Relaxed crystal structures

CuCdGaS3 (Cm), relaxed in HSE06:
{"group": "Cm", "cell": {"a": 12.927, "b": 3.866, "c": 5.578, "beta": 115.43}, "sites": [["Cu", "2a", 0, 0, 0], ["Cd", "2a", 0.3314, 0, 0.3178], ["Ga", "2a", 0.6581, 0, 0.6317], ["S", "2a", 0.1519, 0, 0.8694], ["S", "2a", 0.507, 0, 0.2328], ["S", "2a", 0.8289, 0, 0.607]]}

CuGaSiSe4 (I-4), relaxed in HSE06:
{"group": "I-4", "cell": {"a": 5.685, "c": 10.226}, "sites": [["Cu", "2a", 0, 0, 0], ["Ga", "2b", 0, 0, 0.5], ["Si", "2c", 0, 0.5, 0.25], ["Se", "8g", 0.2454, 0.2576, 0.1352]]}

Cu2GaBS4 (I-4), relaxed in HSE06:
{"group": "I-4", "cell": {"a": 5.186, "c": 9.812}, "sites": [["Cu", "2a", 0, 0, 0], ["Cu", "2c", 0, 0.5, 0.25], ["Ga", "2b", 0, 0, 0.5], ["B", "2d", 0, 0.5, 0.75], ["S", "8g", 0.2175, 0.2829, 0.8626]]}

CuGa3P2Se2 (Cmm2), relaxed in HSE06:
{"group": "Cmm2", "cell": {"a": 7.893, "b": 7.781, "c": 5.537}, "sites": [["Cu", "2a", 0, 0, 0], ["Ga", "2b", 0, 0.5, 0.0029], ["Ga", "4c", 0.25, 0.25, 0.4493], ["P", "4d", 0.2429, 0, 0.2147], ["Se", "4e", 0, 0.2466, 0.7253]]}
